Relaxed structures: Pbca PdS2(001) on Fd-3m Ge(100)

1 cell of PdS2(001) on 2 of Ge(100), with [010] along [001]; the film is strained by +3.2% and +1.8% in the plane and −5.1% along its normal. The learned potential PET-MAD placed the film on the substrate, for up to three pairs of terminations. DFT then relaxed up to 6 Å on each side of the interface, with the rest of the substrate held and the rest of the film rigid, and the same atoms of each slab alone.

The strained slab of Pbca PdS2(001) alone (12 Pd and 24 S atoms), relaxed in r2SCAN+rVV10:
36
Lattice="4.0008 4.0008 0 -4.0008 4.0008 0 0 0 33.6" pbc="T T F"
S -0.885 3.997 7.271
S -0.006 7.118 7.271
Pd -2.003 2.019 7.883
Pd -1.984 6 7.883
S 0.016 0.889 8.399
S 0.887 4.019 8.399
S -1.978 2.896 10.869
S -1.108 6.029 10.868
Pd 0.012 0.019 11.43
Pd 0.014 4.017 11.429
S 1.137 2.007 11.998
S 2 5.14 11.999
S -0.865 4.005 14.447
S -0.003 7.137 14.447
Pd -1.988 2.015 15.011
Pd 2.011 2.013 15.01
S 0.02 0.891 15.575
S 0.889 4.023 15.575
S -1.977 2.893 18.026
S -1.109 6.026 18.027
Pd 0.013 0.017 18.588
Pd 0.012 4.016 18.589
S 1.137 2.007 19.152
S 2 5.14 19.153
S -0.865 4.005 21.6
S -0.003 7.137 21.601
Pd -1.988 2.015 22.165
Pd 2.011 2.013 22.164
S 0.018 0.894 22.725
S 0.891 4.025 22.725
S -1.996 2.878 25.192
S -1.125 6.01 25.192
Pd 0.003 3.992 25.708
Pd 3.991 4.008 25.706
S 1.111 1.985 26.312
S 1.981 5.113 26.312
